Relaxed crystal structures

SrLaAgTe3 (Pnma), relaxed in r2SCAN+rVV10:
{"group": "Pnma", "cell": {"a": 11.792, "b": 4.508, "c": 14.779}, "sites": [["Sr", "4c", 0.7762, 0.25, -0.0066], ["La", "4c", 0.0187, 0.25, 0.7432], ["Ag", "4c", 0.2365, 0.25, 0.225], ["Te", "4c", 0.0476, 0.25, 0.1086], ["Te", "4c", 0.4126, 0.25, 0.0993], ["Te", "4c", 0.2648, 0.25, 0.8409]]}

CsAgSnTe3 (C2/c), relaxed in r2SCAN+rVV10:
{"group": "C2/c", "cell": {"a": 12.521, "b": 12.521, "c": 24.16, "beta": 97.49}, "sites": [["Ag", "4e", 0, 0.0686, 0.25], ["Ag", "4e", 0, 0.5556, 0.25], ["Ag", "8f", 0.2433, 0.3122, 0.2495], ["Te", "8f", 0.1545, 0.1758, 0.3204], ["Te", "8f", 0.4017, 0.4268, 0.3171], ["Te", "8f", 0.8818, 0.4487, 0.3209], ["Te", "8f", 0.1319, 0.6969, 0.3176], ["Sn", "8f", 0.0314, 0.3121, 0.3727], ["Sn", "8f", 0.2805, 0.5616, 0.3713], ["Te", "8f", 0.9244, 0.1857, 0.4472], ["Te", "8f", 0.1762, 0.4373, 0.4477], ["Cs", "8f", 0.6655, 0.4358, 0.4183], ["Cs", "8f", 0.9188, 0.689, 0.419]]}
